Relaxed structures: Fm-3m Th(111) on Cc Ga2S3(010)

6 cells of Th(111) on 1 of Ga2S3(010), with [10-1] along [001]; the film is strained by +4.3% and −2.2% in the plane and +0.9% along its normal. The learned potential PET-MAD placed the film on the substrate, for up to three pairs of terminations. DFT then relaxed up to 6 Å on each side of the interface, with the rest of the substrate held and the rest of the film rigid, and the same atoms of each slab alone.

The interface (Ga24S36Th24), relaxed in r2SCAN+rVV10:
84
Lattice="7.0271 0 0 1.291 9.5144 0 0 0 44.8" pbc="T T F"
S 0.892 5.443 7.237
Ga 1.939 6.644 8.699
S 5.497 3.369 9.186
S 4.025 6.878 9.167
Ga 7.47 4.49 9.27
Ga 3.936 4.858 10.176
S 7.155 6.651 10.212
S 3.989 0.266 10.329
S 2.153 3.525 10.329
Ga 5.475 1.755 10.796
S 6.999 1.923 12.32
S 4.788 5.054 12.38
Ga 6.746 6.312 12.415
S 2.804 8.154 12.4
Ga 4.731 9.457 12.469
Ga 8.272 9.513 13.434
S 3.242 1.899 13.514
S 1.259 4.983 13.505
Ga 3.21 6.234 13.608
S 6.365 8.223 13.621
S 0.602 0.248 15.645
Ga 2.54 1.505 15.558
S 5.76 3.448 15.588
S 3.909 6.711 15.633
Ga 0.646 4.758 15.748
Ga 4.16 4.758 16.616
S 4.116 0.248 16.719
S 7.423 6.711 16.731
Ga 6.053 1.505 16.806
S 2.246 3.448 16.776
S 6.777 1.954 18.834
S 4.761 5.005 18.847
Ga 6.699 6.263 18.759
S 2.892 8.205 18.79
Ga 3.514 0.001 18.95
Ga 0 0.001 19.817
S 3.264 1.954 19.933
S 1.248 5.005 19.92
Ga 3.185 6.263 20.008
S 6.405 8.205 19.977
Ga 2.493 1.508 21.94
S 5.734 3.543 21.908
S 0.576 0.207 22.019
S 3.911 6.739 22.037
Ga 0.658 4.823 22.196
Ga 5.947 1.518 22.947
Ga 4.156 4.794 23.044
S 4.055 0.263 23.101
S 2.256 3.448 23.161
S 7.464 6.593 23.484
S 6.988 1.827 24.888
S 4.654 5.122 25.283
Ga 4.78 9.457 25.426
Ga 7.168 5.72 25.565
S 2.806 8.272 25.594
Ga 6.947 0.146 26.6
S 6.233 7.947 26.573
Th 5.761 3.167 26.902
S 3.461 1.52 27.259
Ga 1.554 4.366 27.422
Th 3.772 6.616 27.667
S 1.818 8.132 29.041
Th 1.23 1.556 29.07
Th 4.979 0.009 29.177
Th 7.023 5.88 29.438
Th 3.742 3.646 29.478
Th 2.653 8.04 31.738
Th 3.038 1.561 32.073
Th 6.42 1.677 32.08
Th 1.245 4.707 32.178
Th 4.73 4.909 32.229
Th 6.256 7.86 32.19
Th 1.345 2.585 34.978
Th 4.859 2.585 34.978
Th 2.947 5.757 34.978
Th 6.46 5.757 34.978
Th 4.548 8.928 34.978
Th 8.062 8.928 34.978
Th 2.124 0.902 37.761
Th 5.637 0.902 37.761
Th 3.725 4.074 37.761
Th 7.239 4.074 37.761
Th 1.813 7.245 37.761
Th 5.327 7.245 37.761

The strained slab of Fm-3m Th(111) alone (Th24), relaxed in r2SCAN+rVV10:
24
Lattice="7.0271 0 0 1.291 9.5144 0 0 0 21.6" pbc="T T F"
Th 0.914 1.779 6.571
Th 4.428 1.78 6.571
Th 2.515 4.951 6.571
Th 6.029 4.951 6.569
Th 4.117 8.123 6.571
Th 7.631 8.122 6.569
Th 2.667 2.866 9.382
Th 6.181 2.867 9.38
Th 4.269 6.037 9.381
Th 7.783 6.039 9.381
Th 2.357 9.21 9.383
Th 5.871 9.209 9.379
Th 2.805 0.763 12.243
Th 6.318 0.763 12.243
Th 0.893 3.935 12.243
Th 4.406 3.935 12.243
Th 2.494 7.106 12.243
Th 6.008 7.106 12.243
Th 1.671 2.252 15.027
Th 5.185 2.252 15.027
Th 3.273 5.423 15.027
Th 6.786 5.423 15.027
Th 1.361 8.595 15.027
Th 4.874 8.595 15.027
